Relaxed crystal structures

Y2Zr2O7 (Cm), relaxed in r2SCAN:
{"group": "Cm", "cell": {"a": 12.408, "b": 3.645, "c": 6.42, "beta": 100.51}, "sites": [["Zr", "2a", 0.9325, 0.5, 0.7975], ["Zr", "2a", 0.2081, 0, 0.0675], ["Y", "2a", 0.944, 0, 0.3305], ["Y", "2a", 0.1815, 0.5, 0.5396], ["O", "2a", 0.0933, 0.5, 0.9329], ["O", "2a", 0.8885, 0.5, 0.0954], ["O", "2a", 0.1209, 0, 0.3164], ["O", "2a", 0.883, 0, 0.675], ["O", "2a", 0.2628, 0.5, 0.2374], ["O", "2a", -0.0004, 0.5, 0.5165], ["O", "2a", 0.2318, 0, 0.7527]]}

Y2Zr2O7 (P-1), relaxed in r2SCAN:
{"group": "P-1", "cell": {"a": 3.741, "b": 6.37, "c": 6.411, "alpha": 96.32, "beta": 106.55, "gamma": 94.45}, "sites": [["Y", "2i", 0.111, 0.3827, 0.7676], ["Zr", "2i", 0.3439, 0.1519, 0.2948], ["O", "1a", 0, 0, 0], ["O", "2i", 0.0901, 0.7125, 0.616], ["O", "2i", 0.3172, 0.4229, 0.1358], ["O", "2i", 0.49, 0.8424, 0.3457]]}

Y2Zr2O7 (P-1), relaxed in r2SCANh:
{"group": "P-1", "cell": {"a": 3.734, "b": 6.357, "c": 6.397, "alpha": 96.31, "beta": 106.56, "gamma": 94.44}, "sites": [["Y", "2i", 0.1109, 0.3825, 0.7675], ["Zr", "2i", 0.3441, 0.1519, 0.2947], ["O", "1a", 0, 0, 0], ["O", "2i", 0.0899, 0.7128, 0.6161], ["O", "2i", 0.3173, 0.4229, 0.136], ["O", "2i", 0.4895, 0.8424, 0.3459]]}

Y2Zr2O7 (Amm2), relaxed in r2SCAN:
{"group": "Amm2", "cell": {"a": 3.491, "b": 7.655, "c": 10.521}, "sites": [["Y", "2b", 0.5, 0, 0.8621], ["Y", "2b", 0.5, 0, 0.355], ["Zr", "4d", 0, 0.2645, 0.126], ["O", "4e", 0.5, 0.2127, 0.0073], ["O", "4e", 0.5, 0.2522, 0.2486], ["O", "2a", 0, 0, 0.1898], ["O", "2a", 0, 0, 0.7396], ["O", "2a", 0, 0, 0.4942]]}

Y2Zr2O7 (Pm), relaxed in r2SCAN:
{"group": "Pm", "cell": {"a": 6.439, "b": 3.635, "c": 6.461, "beta": 108.58}, "sites": [["Zr", "1b", 0.865, 0.5, 0.135], ["Zr", "1a", 0.877, 0, 0.6047], ["Y", "1a", 0.3931, 0, 0.1309], ["Y", "1b", 0.3588, 0.5, 0.6323], ["O", "1b", 0.2061, 0.5, 0.2197], ["O", "1b", 0.8402, 0.5, 0.814], ["O", "1a", 0.2114, 0, 0.7651], ["O", "1a", 0.7888, 0, 0.236], ["O", "1b", 0.5197, 0.5, 1.002], ["O", "1b", 0.9718, 0.5, 0.4916], ["O", "1a", 0.5318, 0, 0.5183]]}

Y2Zr2O7 (P1), relaxed in r2SCAN:
{"group": "P1", "cell": {"a": 6.377, "b": 3.702, "c": 6.474, "alpha": 90.8, "beta": 100.86, "gamma": 73.76}, "sites": [["Zr", "1a", 0.865, 0.5675, 0.7975], ["Zr", "1a", 0.8831, 0.0299, 0.3448], ["Y", "1a", 0.4084, 0.8032, 0.0552], ["Y", "1a", 0.3605, 0.3146, 0.5418], ["O", "1a", 0.2042, 0.396, 0.8949], ["O", "1a", 0.8033, 0.6459, 0.095], ["O", "1a", 0.2076, 0.8978, 0.3168], ["O", "1a", 0.8028, 0.0931, 0.6704], ["O", "1a", 0.5441, 0.2444, 0.2645], ["O", "1a", 0.9747, 0.5039, 0.4915], ["O", "1a", 0.4965, 0.7482, 0.7242]]}

Y2Zr2O7 (P-1), relaxed in r2SCAN:
{"group": "P-1", "cell": {"a": 6.367, "b": 6.421, "c": 7.431, "alpha": 73.21, "beta": 89.94, "gamma": 80.35}, "sites": [["Y", "2i", 0.2527, 0.4698, 0.3848], ["Y", "2i", 0.2584, 0.46, 0.8838], ["Zr", "1a", 0, 0, 0], ["Zr", "1b", 0, 0, 0.5], ["Zr", "2i", 0.4623, 0.9877, 0.2537], ["O", "2i", 0.0783, 0.6482, 0.6031], ["O", "2i", 0.0821, 0.6546, 0.0697], ["O", "2i", 0.1347, 0.9565, 0.2617], ["O", "2i", 0.304, 0.0741, 0.5262], ["O", "2i", 0.3052, 0.072, 0.9377], ["O", "2i", 0.4584, 0.3227, 0.1691], ["O", "2i", 0.4753, 0.351, 0.6643]]}
